Relaxed point defects in In7AlAs8 (F-43m)

Each is one defect in a periodic cell, named by the atoms that it adds and removes. Nearby atoms may have rearranged, and its site needn't be the most stable one. Unless it was free, the lattice is the bulk crystal's, which may come from another functional.

Na in place of one In atom (Al4As32In27Na, charge -2), relaxed in r2SCAN+rVV10:
64
Lattice="0 12.0546 0 -12.0546 0 0 0 0 12.0546" pbc="T T T"
Al -6.056 0.003 0.015
In -0.089 0.023 0.014
In -2.996 2.97 0.013
In -9.078 3.074 0.005
In -6.051 6.021 0.003
In -3.021 9.051 0
As -7.51 1.452 1.444
As -10.617 4.653 1.376
As -1.461 7.475 1.436
As -4.584 10.627 1.44
As -1.446 1.589 1.531
As -4.52 4.528 1.498
As -7.525 7.561 1.513
As -10.564 10.571 1.496
In -2.964 0.052 2.935
In -6.04 3.018 3.007
In -9.076 6.024 2.953
In -5.98 9.035 3.006
In -0.002 9.039 3.009
Na -11.786 2.961 3.063
In -2.996 6.014 3.056
In -9.052 12.052 3.065
As -1.446 4.496 4.436
As -4.497 1.517 4.508
As -10.559 7.52 4.532
As -7.498 10.521 4.511
As -7.51 4.581 4.573
As -4.598 7.455 4.595
As -1.441 10.63 4.57
As -10.558 1.315 4.712
In -6.018 0.022 6.003
In -9.05 2.96 6.03
In -2.961 3.088 5.971
Al -6.055 6.009 6.023
In -0.085 6.01 6.001
In -9.042 9.043 6.019
In -3.012 9.055 5.991
Al -12.013 12.009 6.068
As -1.441 1.454 7.449
As -10.563 4.529 7.512
As -4.584 4.582 7.452
As -7.477 7.47 7.47
As -1.521 7.559 7.539
As -10.604 10.568 7.513
As -4.521 10.558 7.521
As -7.496 1.514 7.56
In -9.042 0.007 9.038
In -3.014 0.036 9.024
In -5.98 3.02 9.046
In -0.001 3.013 9.041
In -9.059 6.031 9.033
In -3.021 6.022 9.028
In -6.029 9.047 9.032
In -12.039 9.026 9.053
As -7.527 4.512 10.52
As -1.522 10.54 10.518
As -4.598 1.432 10.627
As -10.559 1.493 10.563
As -1.46 4.587 10.605
As -10.622 7.475 10.607
As -4.536 7.527 10.55
As -7.477 10.61 10.609
Al -12.039 6.036 12.045
In -9.058 9.049 12.05

Na in place of one In atom (Al4As32In27Na, charge -1, atomic moments summing to 0.5 μB), loosely relaxed in r2SCAN+rVV10:
64
Lattice="0 12.0546 0 -12.0546 0 0 0 0 12.0546" pbc="T T T"
In -2.973 3.007 0.014
In -9.117 3.113 0.009
Al -12.045 6.021 0.007
As -7.495 1.493 1.41
As -1.46 7.493 1.425
As -4.604 10.629 1.434
As -4.515 4.542 1.49
As -10.722 4.571 1.458
As -7.537 7.555 1.501
As -10.588 10.572 1.47
As -1.426 1.607 1.552
In -2.983 0.062 2.914
In -9.113 6.019 2.915
In -6.024 3.023 3
In -2.964 6.006 3.032
In -5.977 9.01 2.998
In -0.004 9.044 3.01
In -8.992 12.015 2.955
Na -11.67 2.752 3.237
As -1.405 4.456 4.406
As -4.497 1.526 4.502
As -7.492 4.618 4.531
As -10.56 7.527 4.519
As -7.495 10.512 4.512
As -4.568 7.446 4.587
As -1.463 10.635 4.552
As -10.323 1.111 4.918
In -6.024 0.039 5.989
In -2.977 3.118 5.959
Al -6.053 6.03 6.012
In -0.105 6.031 5.972
In -9.058 9.044 6.017
In -3.028 9.074 5.996
In -9.004 3.087 6.059
Al -0.044 11.968 6.114
As -1.466 1.474 7.446
As -4.602 4.591 7.449
As -10.591 4.564 7.515
As -7.481 7.482 7.461
As -1.535 7.563 7.528
As -10.618 10.55 7.532
As -4.542 10.57 7.518
As -7.508 1.516 7.557
In -9.059 0.01 9.039
In -3.024 0.033 9.017
In -0.006 3.014 9.034
In -9.052 6.045 9.029
In -3.034 6.031 9.017
In -6.039 9.049 9.029
In -5.982 3.025 9.058
In 0 8.995 9.077
As -7.536 4.519 10.524
As -4.537 7.538 10.542
As -1.531 10.544 10.514
As -4.575 1.442 10.633
As -10.562 1.507 10.555
As -1.458 4.604 10.586
As -10.614 7.457 10.628
As -7.48 10.621 10.596
In -0.104 0.047 12.047
In -6.048 6.034 12.045
In -9.054 9.06 12.038
Al -6.055 0.014 12.051
In -3.034 9.064 12.051
